Relaxed structures from a DFT study of interstitial H in amorphous Ga2O3

They can include metastable forms and reference structures, such as a clean host or a free molecule. Learned potentials proposed many of the starting structures, and made any amorphous part.

A periodic cell (Ga72HO108, charge -1), relaxed in HSE06:
181
Lattice="12.9577 0 0 0 12.9577 0 0 0 12.9577" pbc="T T T"
O 3.57 0.473 0.013
O 11.679 12.25 0.195
O 8.047 7.143 0.291
O 1.633 5.346 0.352
O 10.398 8.967 0.355
Ga 8.067 11.796 0.402
O 10.6 3.008 0.511
O 4.922 10.937 0.625
Ga 0.505 11.995 0.635
Ga 3.979 2.107 0.697
O 0.131 7.748 0.7
O 2.915 8.164 0.694
O 9.177 0.411 0.768
O 2.377 2.967 0.764
O 8.096 3.265 0.818
Ga 6.341 3.734 0.863
Ga 9.523 4.526 0.882
O 11.508 5.401 1.026
O 5.757 8.267 0.963
Ga 1.412 8.734 1.559
O 0.99 10.446 1.565
O 6.27 5.402 1.676
O 9.184 11.074 1.819
O 6.891 12.34 1.861
Ga 10.591 12.522 1.859
O 5.325 2.433 1.987
Ga 1.672 4.324 1.963
Ga 12.385 6.639 2.039
Ga 4.288 8.331 1.969
Ga 11.509 2.95 2.06
Ga 8.148 6.928 2.097
Ga 10.351 9.597 2.172
O 0.874 12.785 2.259
O 9.199 5.411 2.438
Ga 5.446 11.271 2.383
O 11.594 1.141 2.466
O 0.331 3.107 2.483
O 11.57 10.977 2.616
O 9.08 8.383 2.812
O 0.881 5.911 2.894
O 11.748 8.104 2.971
O 4.168 6.888 3.082
O 4.437 9.816 3.064
O 4.585 12.774 3.095
Ga 0.56 1.369 3.184
Ga 5.737 1.268 3.314
O 2.982 4.463 3.254
Ga 5.713 5.911 3.35
O 2.007 8.429 3.334
Ga 0.384 11.169 3.254
Ga 8.122 12.232 3.267
O 10.59 3.246 3.649
O 9.788 12.847 3.647
O 7.229 6.9 3.697
Ga 2.426 6.492 3.768
O 2.298 1.52 3.964
O 7.022 10.934 4.004
O 7.346 0.901 4.085
O 2.136 11.357 4.089
Ga 9.496 4.648 4.187
Ga 2.992 9.735 4.249
Ga 10.848 1.27 4.314
Ga 3.159 12.864 4.265
Ga 3.297 3.063 4.391
Ga 8.877 7.773 4.574
O 7.949 3.762 4.655
Ga 11.846 8.657 4.692
O 12.64 0.793 4.77
O 4.85 2.067 4.792
O 5.298 4.955 4.847
O 12.935 10.144 4.817
O 9.926 6.28 4.999
O 10.119 9.242 5.093
Ga 8.209 2.009 5.293
O 2.65 6.69 5.556
Ga 7.42 10.292 5.607
O 9.894 1.659 5.861
O 2.861 3.875 5.947
Ga 6.535 4.083 5.929
O 7.77 8.433 5.87
O 3.624 9.69 5.948
O 4.044 12.691 5.878
Ga 3.972 5.506 6.132
O 11.935 7.747 6.268
Ga 5.413 1.079 6.424
O 12.717 2.939 6.4
Ga 0.35 1.133 6.515
O 6.861 2.314 6.537
O 10.244 4.332 6.636
Ga 11.058 6.039 6.634
Ga 0.44 10.572 6.573
O 8.74 11.076 6.632
Ga 4.698 11.152 6.718
O 4.805 7.144 6.817
O 6.054 9.943 6.793
Ga 10.174 9.882 6.816
O 1.129 12.223 6.846
Ga 6.322 8.092 6.939
O 6.378 12.508 6.907
O 12.85 5.675 7.139
Ga 3.188 8.223 7.12
O 1.34 9.037 7.054
O 7.34 5.132 7.193
O 2.03 1.576 7.331
Ga 10.989 2.655 7.348
O 11.649 10.897 7.304
O 4.863 4.317 7.357
Ga 0.462 7.418 7.476
Ga 3.299 3.031 7.573
O 11.853 0.909 7.69
Ga 0.493 4.053 7.682
Ga 7.87 12.16 7.913
O 4.531 1.631 8.002
Ga 2.468 12.861 8
Ga 9.014 4.735 8.087
O 2.219 6.971 8.209
O 9.832 8.958 8.348
O 3.799 11.581 8.27
O 10.219 6.238 8.369
Ga 11.206 12.357 8.416
O 9.462 2.876 8.533
O 2.164 4.21 8.5
Ga 6.121 4.8 8.703
O 6.926 7.98 8.691
O 9.429 12.856 8.706
O 4.168 8.823 8.832
O 12.252 3.381 8.926
O 12.571 7.963 9.082
Ga 8.264 9.122 9.297
O 7.524 10.834 9.296
O 7.19 0.659 9.521
O 7.846 5.077 9.536
Ga 2.773 5.761 9.508
Ga 10.738 7.593 9.538
O 4.818 5.973 9.601
Ga 5.487 1.582 9.652
Ga 5.374 7.74 9.716
Ga 3.654 10.381 9.662
O 1.756 12.759 9.691
Ga 8.933 1.627 9.752
O 1.834 10.054 9.834
O 5.572 3.418 9.904
O 11.867 11.841 10.105
Ga 0.955 8.464 10.267
Ga 12.804 2.544 10.443
Ga 0.689 11.379 10.528
O 4.366 0.519 10.63
O 9.212 8.346 10.683
Ga 7.681 12.073 10.651
H 12.293 1.185 10.878
O 2.07 7.123 10.875
O 3.001 4.63 10.986
O 1.672 2.265 11.064
O 4.693 10.674 11.129
Ga 2.512 0.646 11.238
O 10.072 1.129 11.167
O 8.193 2.641 11.212
Ga 8.149 4.462 11.191
O 11.539 6.996 11.3
Ga 4.856 4.538 11.362
O 5.971 8.093 11.383
O 12.948 9.563 11.454
Ga 10.783 12.443 11.548
O 12.841 4.078 11.593
O 9.178 11.558 11.6
O 9.696 5.042 12.039
O 6.646 5.08 12.024
O 1.381 12.202 12.045
Ga 1.745 3.824 12.115
Ga 11.576 5.301 12.089
O 6.721 12.561 12.109
Ga 4.871 12.3 12.182
Ga 11.902 8.451 12.418
Ga 8.753 8.674 12.445
O 4.438 6.051 12.543
Ga 5.701 9.605 12.503
O 5.059 3.147 12.593
Ga 2.725 6.627 12.555
Ga 9.168 1.94 12.72
O 7.518 10.01 12.687
Ga 6.155 6.733 12.853

A periodic cell (Ga72HO108, charge +1), relaxed in r2SCAN:
181
Lattice="12.9577 0 0 0 12.9577 0 0 0 12.9577" pbc="T T T"
O 3.502 0.458 0.015
Ga 9.092 2.085 0.136
O 8.027 7.193 0.248
O 11.704 12.371 0.234
O 1.54 5.301 0.318
O 10.385 8.993 0.323
Ga 8.06 11.899 0.362
O 2.903 8.132 0.644
O 4.926 10.916 0.584
Ga 3.947 2.095 0.69
O 2.336 2.942 0.742
O 10.56 3.097 0.727
O 0.122 7.751 0.684
Ga 0.523 11.981 0.674
O 8.034 3.442 0.838
O 9.167 0.502 0.938
Ga 6.242 3.807 0.878
Ga 9.565 4.738 0.923
O 11.382 5.587 0.935
O 5.796 8.285 0.921
Ga 1.41 8.733 1.52
O 6.165 5.487 1.636
O 1.058 10.462 1.609
O 9.21 11.101 1.701
O 6.883 12.316 1.825
Ga 4.297 8.32 1.897
Ga 10.596 12.494 1.89
O 5.271 2.484 1.994
Ga 1.618 4.28 1.955
Ga 12.354 6.652 2.038
Ga 8.005 7.168 2.083
Ga 10.364 9.601 2.153
Ga 11.411 3.003 2.333
O 0.777 12.811 2.284
O 9.038 5.649 2.395
Ga 5.425 11.255 2.365
O 0.299 3.024 2.48
O 11.61 10.964 2.57
O 11.367 1.172 2.739
O 8.976 8.575 2.844
O 0.829 5.866 2.87
O 11.665 8.104 2.949
O 4.375 9.806 3
O 4.568 12.802 2.992
O 4.1 6.913 3.055
Ga 5.777 1.258 3.238
O 2.955 4.449 3.226
Ga 8.092 12.175 3.247
Ga 0.548 1.363 3.253
Ga 5.665 5.97 3.341
O 1.897 8.384 3.32
Ga 0.388 11.174 3.299
O 10.812 3.93 3.715
Ga 2.377 6.465 3.744
O 7.086 7.087 3.69
O 9.793 12.415 3.843
O 7.474 0.988 3.877
O 2.282 1.505 4.019
O 6.899 11.009 4.039
Ga 9.367 4.901 4.094
O 2.141 11.366 4.102
Ga 2.92 9.694 4.152
Ga 3.2 12.862 4.228
Ga 3.341 3.047 4.345
Ga 10.889 0.713 4.532
O 7.936 3.839 4.564
Ga 8.734 8.006 4.613
O 4.874 2.001 4.743
Ga 11.911 8.562 4.691
O 12.729 0.5 4.803
O 5.29 4.937 4.802
O 0.004 10.084 4.84
O 9.634 6.438 5.114
Ga 8.253 2.084 5.154
O 10.242 9.153 5.204
O 2.615 6.631 5.552
O 9.945 1.699 5.737
Ga 7.25 10.746 5.793
O 4.148 12.613 5.804
O 2.891 3.827 5.925
Ga 6.567 4.112 5.896
O 7.701 8.767 5.889
O 3.524 9.558 5.864
O 12.212 7.29 6.015
Ga 3.991 5.481 6.101
Ga 5.523 1.02 6.331
O 12.797 2.857 6.31
O 6.923 2.334 6.434
Ga 0.424 1.013 6.503
Ga 10.873 6.077 6.527
O 10.275 4.335 6.611
Ga 0.469 10.526 6.598
O 6.725 12.59 6.638
Ga 4.381 11.006 6.651
O 8.818 11.221 6.715
O 4.829 7.142 6.761
Ga 10.136 9.96 6.825
Ga 6.269 8.244 6.889
O 5.91 10.094 6.916
O 1.208 12.161 6.884
Ga 3.154 8.101 7.069
O 1.319 8.964 7.076
Ga 11.027 2.633 7.203
O 7.377 5.115 7.207
O 4.917 4.284 7.314
O 11.691 10.864 7.34
O 2.033 1.568 7.39
O 11.835 0.829 7.546
Ga 3.429 2.972 7.511
Ga 0.478 7.332 7.484
Ga 0.654 3.75 7.693
O 12.767 5.483 7.679
O 4.599 1.535 7.905
Ga 7.955 12.367 7.994
Ga 9.034 4.685 8.085
Ga 2.458 12.866 8.108
O 2.205 6.842 8.166
O 9.812 8.944 8.305
O 3.758 11.562 8.282
O 10.239 6.225 8.36
Ga 11.294 12.329 8.448
O 9.565 2.855 8.479
O 2.27 4.089 8.489
H 12.223 5.407 8.482
O 6.905 8.007 8.64
Ga 6.154 4.725 8.698
O 4.127 8.741 8.797
O 12.3 3.168 8.873
O 9.557 12.955 8.851
O 12.542 7.96 9.021
Ga 8.231 9.164 9.252
O 7.617 10.911 9.301
O 7.13 0.612 9.421
Ga 2.767 5.662 9.512
Ga 10.689 7.65 9.509
Ga 5.458 1.508 9.603
O 7.878 4.877 9.563
O 4.809 5.893 9.591
Ga 3.675 10.307 9.644
Ga 5.37 7.678 9.67
O 1.647 12.741 9.731
Ga 9.398 1.652 9.815
O 1.856 9.976 9.814
O 5.565 3.341 9.885
O 11.91 11.79 10.134
Ga 0.947 8.39 10.232
Ga 12.523 2.506 10.535
O 4.247 0.534 10.597
O 9.199 8.382 10.637
Ga 0.707 11.249 10.565
Ga 7.587 12.165 10.648
O 11.044 1.398 10.848
O 2.025 7.009 10.838
O 2.938 4.451 10.967
O 4.738 10.684 11.071
Ga 8.148 4.298 11.243
O 11.516 7.037 11.233
Ga 2.408 0.601 11.283
O 1.248 2.068 11.259
O 8.558 2.428 11.309
Ga 4.817 4.469 11.326
O 5.964 8.072 11.34
O 0.011 9.519 11.431
O 12.714 4.096 11.539
Ga 10.949 12.591 11.538
O 9.183 12.137 11.598
O 6.631 5.018 11.989
O 9.664 5.016 12.011
Ga 11.514 5.368 12.036
Ga 1.622 3.758 12.105
O 1.392 12.088 12.075
O 6.648 12.661 12.117
Ga 4.813 12.299 12.17
Ga 11.889 8.444 12.409
Ga 8.747 8.696 12.393
Ga 5.743 9.624 12.434
O 4.403 6.015 12.463
O 7.577 10.13 12.478
O 5.05 3.1 12.572
Ga 2.676 6.57 12.551
Ga 6.134 6.71 12.795

A periodic cell (Ga72HO108, charge +1), relaxed in HSE06:
181
Lattice="12.9577 0 0 0 12.9577 0 0 0 12.9577" pbc="T T T"
O 3.514 0.46 -0.001
Ga 9.092 2.084 0.142
O 11.697 12.366 0.241
O 1.564 5.299 0.32
O 8.021 7.207 0.25
O 10.384 8.989 0.324
Ga 8.06 11.895 0.36
O 2.899 8.125 0.643
O 4.926 10.915 0.569
Ga 3.952 2.095 0.676
O 2.346 2.943 0.736
O 0.114 7.751 0.698
Ga 0.511 11.976 0.684
O 10.55 3.094 0.75
O 8.029 3.445 0.813
O 9.165 0.5 0.936
Ga 6.24 3.808 0.874
Ga 9.568 4.732 0.926
O 11.383 5.589 0.941
O 5.781 8.283 0.901
Ga 1.412 8.726 1.518
O 6.156 5.48 1.631
O 1.043 10.451 1.606
O 9.211 11.103 1.699
O 6.884 12.299 1.82
Ga 4.295 8.313 1.889
Ga 10.592 12.495 1.894
O 5.283 2.463 1.972
Ga 1.63 4.273 1.954
Ga 12.359 6.644 2.05
Ga 8.02 7.173 2.08
Ga 10.361 9.605 2.147
Ga 11.427 3.006 2.34
Ga 5.418 11.252 2.345
O 0.759 12.794 2.297
O 9.025 5.642 2.387
O 0.312 3.012 2.475
O 11.604 10.958 2.574
O 11.37 1.178 2.741
O 8.992 8.569 2.849
O 0.845 5.861 2.864
O 4.104 6.906 3.044
O 11.67 8.088 2.965
O 4.383 9.8 2.988
O 4.571 12.79 2.99
Ga 5.774 1.249 3.227
O 2.96 4.434 3.226
Ga 8.092 12.175 3.24
Ga 0.553 1.354 3.255
Ga 5.673 5.975 3.332
O 1.914 8.382 3.31
Ga 0.387 11.152 3.296
O 10.839 3.978 3.691
Ga 2.388 6.458 3.739
O 7.087 7.099 3.67
O 9.793 12.431 3.829
O 7.474 0.993 3.857
O 2.289 1.49 4.008
O 6.912 11.019 4.045
Ga 9.377 4.91 4.086
Ga 2.933 9.69 4.143
O 2.145 11.354 4.093
Ga 3.205 12.851 4.224
Ga 3.339 3.031 4.341
Ga 10.892 0.719 4.526
O 7.959 3.845 4.567
Ga 8.724 8.013 4.617
O 4.869 1.983 4.726
Ga 11.901 8.556 4.701
O 12.726 0.536 4.814
O 5.319 4.952 4.803
O 12.951 10.079 4.843
Ga 8.249 2.084 5.136
O 9.621 6.442 5.115
O 10.238 9.144 5.224
O 2.636 6.62 5.542
O 9.946 1.716 5.713
Ga 7.245 10.763 5.797
O 4.152 12.604 5.797
O 2.916 3.819 5.915
Ga 6.585 4.118 5.894
O 7.683 8.777 5.879
O 3.512 9.553 5.861
O 12.202 7.288 6.03
Ga 4.011 5.477 6.093
Ga 5.522 1.018 6.323
O 12.797 2.869 6.345
O 6.918 2.336 6.403
Ga 0.415 1.026 6.519
Ga 10.854 6.089 6.529
O 10.281 4.347 6.625
Ga 0.452 10.523 6.6
O 6.736 12.603 6.635
Ga 4.36 11.002 6.65
O 8.81 11.221 6.729
O 4.831 7.154 6.756
Ga 10.126 9.963 6.835
Ga 6.258 8.266 6.891
O 5.899 10.111 6.905
O 1.183 12.158 6.889
Ga 3.148 8.089 7.058
O 1.306 8.964 7.079
Ga 11.025 2.638 7.193
O 7.385 5.095 7.222
O 4.922 4.291 7.312
O 11.677 10.868 7.348
O 2.034 1.554 7.395
O 11.82 0.832 7.547
Ga 3.426 2.973 7.503
Ga 0.467 7.338 7.5
Ga 0.638 3.765 7.732
O 12.764 5.492 7.709
O 4.607 1.551 7.889
Ga 7.947 12.372 8.004
Ga 9.04 4.681 8.095
Ga 2.425 12.851 8.116
O 2.2 6.844 8.16
O 9.808 8.942 8.309
O 3.727 11.551 8.276
O 10.24 6.229 8.365
O 9.583 2.856 8.479
O 2.275 4.094 8.478
H 12.187 5.429 8.484
Ga 11.287 12.333 8.455
O 6.899 8.029 8.636
Ga 6.155 4.714 8.7
O 4.123 8.739 8.797
O 9.552 0.007 8.866
O 12.307 3.16 8.904
O 12.539 7.964 9.037
Ga 8.232 9.169 9.255
O 7.631 10.916 9.31
O 7.104 0.597 9.415
Ga 2.774 5.668 9.504
Ga 10.686 7.653 9.514
Ga 5.446 1.504 9.591
O 7.882 4.853 9.568
O 4.813 5.897 9.582
Ga 3.668 10.301 9.642
Ga 5.371 7.68 9.664
O 1.64 12.732 9.745
Ga 9.444 1.665 9.823
O 1.854 9.975 9.842
O 5.557 3.337 9.883
O 11.908 11.791 10.139
Ga 0.944 8.392 10.245
O 4.239 0.534 10.588
Ga 12.536 2.507 10.561
O 9.202 8.39 10.637
Ga 0.702 11.247 10.582
Ga 7.594 12.181 10.646
O 2.025 7.012 10.835
O 11.065 1.39 10.863
O 2.938 4.462 10.96
O 4.731 10.68 11.065
O 11.511 7.032 11.24
Ga 2.407 0.599 11.286
O 1.264 2.074 11.262
O 8.584 2.426 11.306
Ga 8.152 4.294 11.253
Ga 4.817 4.473 11.32
O 5.967 8.074 11.331
O 0.003 9.513 11.44
Ga 10.949 12.584 11.545
O 12.716 4.091 11.567
O 9.183 12.141 11.602
O 6.632 5.022 11.981
O 9.668 5.009 12.02
Ga 11.514 5.366 12.046
Ga 1.634 3.764 12.106
O 1.374 12.1 12.086
O 6.647 12.65 12.113
Ga 4.815 12.293 12.155
O 4.408 6.022 12.443
Ga 11.887 8.434 12.417
Ga 8.748 8.699 12.391
Ga 5.746 9.624 12.424
Ga 2.684 6.569 12.54
O 7.579 10.127 12.482
O 5.045 3.115 12.572
Ga 6.135 6.713 12.784

A periodic cell (Ga72HO108, charge +1), relaxed in r2SCAN:
181
Lattice="12.9577 0 0 0 12.9577 0 0 0 12.9577" pbc="T T T"
O 3.482 0.425 0.062
Ga 9.07 2.033 0.056
O 11.763 12.333 0.154
O 1.565 5.291 0.314
O 8.057 7.103 0.275
O 10.425 8.976 0.299
Ga 8.074 11.861 0.399
O 10.555 3.07 0.592
Ga 0.591 12.018 0.602
Ga 3.915 2.07 0.742
O 2.292 2.903 0.732
O 0.158 7.752 0.683
O 2.941 8.126 0.707
O 4.991 10.904 0.674
O 9.222 0.452 0.838
O 8.024 3.351 0.847
Ga 6.24 3.752 0.892
Ga 9.52 4.651 0.919
O 11.418 5.506 1.006
O 5.806 8.244 0.953
O 1.069 10.467 1.518
Ga 1.437 8.739 1.556
O 6.213 5.43 1.671
O 9.219 11.089 1.757
Ga 1.653 4.324 1.95
O 6.922 12.37 1.89
Ga 10.65 12.505 1.868
O 5.265 2.424 2.036
Ga 12.373 6.678 2.037
Ga 4.332 8.329 1.966
Ga 11.484 2.97 2.129
Ga 8.098 6.958 2.104
Ga 10.37 9.588 2.125
O 0.915 12.808 2.229
O 11.599 1.146 2.467
O 0.309 3.138 2.52
O 9.139 5.432 2.503
O 11.623 10.969 2.532
Ga 5.513 11.234 2.453
O 9.047 8.424 2.77
O 0.869 5.928 2.877
O 11.723 8.155 2.939
O 4.142 6.91 3.11
O 4.463 9.789 3.09
Ga 0.57 1.381 3.17
O 2.998 4.463 3.201
Ga 0.421 11.173 3.218
O 4.636 12.723 3.196
Ga 5.768 1.244 3.331
Ga 8.158 12.224 3.298
Ga 5.685 5.929 3.368
O 1.969 8.447 3.357
O 10.552 3.231 3.704
O 7.173 6.962 3.702
O 9.84 12.782 3.674
Ga 2.393 6.53 3.785
O 2.317 1.527 3.94
O 7.042 10.914 4.012
O 7.389 0.903 4.103
O 2.151 11.348 4.078
Ga 10.848 1.244 4.324
Ga 9.487 4.659 4.274
Ga 3.008 9.724 4.263
Ga 3.149 12.863 4.281
Ga 3.328 3.075 4.353
Ga 8.855 7.832 4.545
O 7.922 3.759 4.679
Ga 11.813 8.713 4.667
O 12.648 0.78 4.756
O 4.861 2.04 4.816
O 5.274 4.936 4.845
O 12.914 10.188 4.785
O 9.909 6.345 4.981
O 10.084 9.323 5.049
Ga 8.214 2.017 5.333
O 2.613 6.703 5.594
Ga 7.425 10.313 5.655
O 9.904 1.622 5.891
O 2.846 3.891 5.901
Ga 6.519 4.087 5.943
O 7.796 8.446 5.902
O 3.656 9.696 5.965
O 3.899 12.702 5.997
Ga 3.957 5.503 6.127
O 11.889 7.801 6.245
Ga 5.419 1.099 6.425
O 12.679 2.951 6.37
Ga 0.343 1.135 6.489
O 10.182 4.359 6.541
Ga 0.46 10.594 6.531
O 6.866 2.317 6.593
Ga 11.012 6.084 6.595
Ga 4.741 11.128 6.743
O 8.731 11.147 6.68
O 4.791 7.116 6.84
Ga 10.157 9.911 6.797
O 1.158 12.243 6.801
O 6.34 12.483 6.829
Ga 6.339 8.043 6.946
O 6.084 9.912 6.863
O 1.342 9.038 6.99
O 12.81 5.689 7.086
Ga 3.177 8.216 7.128
O 7.296 5.173 7.209
O 1.986 1.624 7.309
Ga 10.965 2.676 7.259
O 11.659 10.906 7.276
O 4.842 4.268 7.36
Ga 0.432 7.434 7.406
Ga 3.262 3.047 7.532
O 11.912 0.924 7.749
Ga 0.446 4.071 7.661
Ga 2.681 12.898 7.72
O 4.441 1.561 7.988
Ga 7.814 12.226 7.962
Ga 8.987 4.753 8.063
O 10.183 6.239 8.341
O 2.147 7.055 8.321
O 9.817 8.979 8.325
O 3.864 11.577 8.318
O 2.126 4.242 8.448
Ga 11.229 12.344 8.383
O 9.484 2.897 8.477
Ga 6.098 4.723 8.723
O 6.941 7.923 8.706
O 4.194 8.78 8.849
O 9.466 12.918 8.753
O 12.18 3.403 8.902
O 12.549 7.973 9.025
H 0.977 0.487 9.287
Ga 8.243 9.13 9.284
O 7.543 10.857 9.333
O 7.088 0.587 9.433
Ga 2.74 5.706 9.537
Ga 10.72 7.613 9.495
O 1.71 12.848 9.499
Ga 5.419 1.5 9.627
O 7.83 4.905 9.556
O 4.783 5.896 9.628
Ga 9.303 1.617 9.738
Ga 5.382 7.668 9.723
Ga 3.721 10.344 9.673
O 1.885 10.015 9.762
O 5.563 3.324 9.924
Ga 1.054 8.338 10.114
O 11.943 11.83 10.074
Ga 12.44 2.585 10.489
Ga 0.635 11.12 10.569
O 4.245 0.503 10.655
O 9.22 8.346 10.655
Ga 7.586 12.152 10.656
O 10.995 1.403 10.768
O 2.933 4.402 10.941
O 2.073 7.009 10.901
O 1.216 2.045 11.163
Ga 8.136 4.297 11.215
O 4.716 10.663 11.166
Ga 2.444 0.633 11.267
O 8.513 2.419 11.26
O 11.528 6.999 11.253
Ga 4.794 4.441 11.358
O 5.989 8.047 11.39
O 0.073 9.462 11.38
O 9.204 12.079 11.543
Ga 10.951 12.605 11.495
O 12.7 4.054 11.627
O 1.412 12.109 11.933
O 6.624 4.968 12.024
O 9.639 5.018 12.029
Ga 1.615 3.735 12.089
Ga 11.499 5.35 12.076
O 6.667 12.616 12.154
Ga 4.823 12.269 12.254
Ga 11.935 8.426 12.381
Ga 8.77 8.63 12.421
O 4.408 5.974 12.508
Ga 5.77 9.594 12.5
O 7.609 10.08 12.541
O 5.015 3.067 12.614
Ga 2.701 6.583 12.607
Ga 6.143 6.673 12.832

A periodic cell (Ga72HO108, charge +1), relaxed in HSE06:
181
Lattice="12.9577 0 0 0 12.9577 0 0 0 12.9577" pbc="T T T"
O 3.495 0.431 0.048
Ga 9.071 2.033 0.063
O 11.757 12.327 0.163
O 1.589 5.296 0.318
O 8.054 7.119 0.281
O 10.421 8.972 0.304
Ga 8.075 11.857 0.393
O 10.547 3.071 0.612
Ga 0.58 12.015 0.612
Ga 3.922 2.073 0.729
O 2.304 2.911 0.727
O 0.152 7.758 0.693
O 2.94 8.123 0.699
O 4.989 10.904 0.659
O 9.219 0.452 0.837
O 8.021 3.356 0.829
Ga 6.239 3.756 0.89
Ga 9.519 4.648 0.92
O 5.795 8.245 0.936
O 11.422 5.51 1.013
Ga 1.444 8.738 1.547
O 1.054 10.461 1.519
O 6.205 5.425 1.667
O 9.224 11.092 1.75
Ga 1.658 4.321 1.948
O 6.922 12.351 1.878
Ga 10.644 12.503 1.873
O 5.271 2.412 2.018
Ga 12.379 6.679 2.044
Ga 4.331 8.323 1.956
Ga 11.49 2.969 2.135
Ga 8.112 6.975 2.106
Ga 10.368 9.591 2.126
O 0.895 12.797 2.24
Ga 5.505 11.235 2.435
O 11.594 1.147 2.474
O 0.316 3.126 2.506
O 9.136 5.439 2.494
O 11.615 10.966 2.544
O 9.058 8.428 2.788
O 0.877 5.924 2.874
O 11.722 8.145 2.95
O 4.145 6.902 3.092
O 4.468 9.785 3.075
Ga 0.566 1.376 3.174
O 2.993 4.449 3.205
Ga 0.417 11.158 3.221
O 4.635 12.718 3.191
Ga 5.755 1.244 3.324
O 1.986 8.445 3.341
Ga 8.15 12.233 3.285
Ga 5.692 5.933 3.361
O 10.558 3.246 3.7
O 7.176 6.967 3.689
O 9.829 12.79 3.667
Ga 2.401 6.525 3.775
O 2.312 1.515 3.938
O 7.046 10.934 4.017
O 7.387 0.922 4.07
O 2.155 11.34 4.066
Ga 10.845 1.244 4.32
Ga 9.487 4.67 4.258
Ga 3.017 9.721 4.25
Ga 3.15 12.856 4.276
Ga 3.313 3.062 4.355
Ga 8.854 7.833 4.559
O 7.931 3.772 4.679
Ga 11.816 8.704 4.674
O 12.642 0.805 4.762
O 4.843 2.021 4.804
O 5.293 4.947 4.846
O 12.917 10.178 4.791
O 9.897 6.341 4.991
O 10.095 9.304 5.082
Ga 8.206 2.026 5.307
O 2.631 6.694 5.577
Ga 7.417 10.337 5.657
O 9.893 1.637 5.871
O 2.863 3.885 5.901
Ga 6.529 4.095 5.944
O 7.772 8.468 5.883
O 3.645 9.689 5.957
O 3.888 12.695 5.993
Ga 3.97 5.502 6.121
O 11.924 7.759 6.224
Ga 5.413 1.098 6.419
O 12.679 2.954 6.397
Ga 0.334 1.139 6.498
Ga 0.449 10.585 6.54
O 6.857 2.318 6.559
O 10.188 4.363 6.555
Ga 11.021 6.076 6.603
Ga 4.718 11.129 6.74
O 8.72 11.156 6.693
O 4.795 7.127 6.829
Ga 10.143 9.926 6.809
O 1.14 12.237 6.803
O 6.334 12.488 6.821
Ga 6.327 8.072 6.944
O 6.07 9.931 6.851
O 1.337 9.038 7.013
O 12.805 5.679 7.132
Ga 3.176 8.208 7.12
Ga 10.959 2.676 7.243
O 7.304 5.151 7.226
O 1.984 1.614 7.308
O 11.649 10.908 7.288
O 4.845 4.276 7.358
Ga 0.438 7.424 7.42
Ga 3.261 3.046 7.529
O 11.889 0.918 7.734
Ga 0.441 4.064 7.696
Ga 2.658 12.885 7.716
O 4.443 1.573 7.975
Ga 7.796 12.238 7.973
Ga 8.996 4.751 8.072
O 10.182 6.243 8.344
O 2.163 7.032 8.296
O 9.816 8.975 8.325
O 3.84 11.569 8.311
Ga 11.222 12.346 8.393
O 9.506 2.898 8.48
O 2.132 4.229 8.455
Ga 6.101 4.714 8.725
O 6.935 7.946 8.698
O 4.189 8.777 8.849
O 9.46 12.93 8.776
O 12.198 3.381 8.932
O 12.553 7.966 9.037
H 0.975 0.486 9.298
Ga 8.248 9.134 9.284
O 7.562 10.861 9.339
O 7.05 0.563 9.421
Ga 2.75 5.707 9.526
Ga 10.721 7.611 9.496
O 1.702 12.846 9.505
Ga 5.405 1.497 9.618
O 7.837 4.884 9.561
O 4.792 5.899 9.62
Ga 5.385 7.67 9.719
Ga 3.713 10.338 9.67
Ga 9.366 1.633 9.752
O 1.881 10.013 9.794
O 5.556 3.321 9.922
Ga 1.039 8.346 10.137
O 11.94 11.83 10.081
Ga 12.461 2.586 10.518
O 4.234 0.505 10.649
Ga 0.63 11.122 10.584
O 9.226 8.354 10.654
Ga 7.593 12.166 10.65
O 11.023 1.396 10.787
O 2.936 4.421 10.943
O 2.073 7.016 10.889
O 1.234 2.052 11.172
Ga 8.141 4.294 11.222
O 4.709 10.661 11.159
Ga 2.444 0.631 11.272
O 8.541 2.417 11.258
O 11.526 6.997 11.262
Ga 4.8 4.446 11.352
O 5.994 8.051 11.381
O 0.056 9.464 11.388
O 9.203 12.088 11.547
Ga 10.951 12.597 11.505
O 12.706 4.054 11.651
O 1.395 12.122 11.943
O 6.63 4.973 12.019
O 9.644 5.013 12.037
Ga 1.628 3.746 12.093
Ga 11.503 5.351 12.089
O 6.666 12.606 12.145
Ga 4.825 12.265 12.24
Ga 11.929 8.42 12.391
Ga 8.771 8.634 12.417
O 4.418 5.985 12.488
Ga 5.773 9.596 12.49
O 7.611 10.078 12.542
O 5.014 3.083 12.614
Ga 2.712 6.584 12.591
Ga 6.148 6.677 12.824
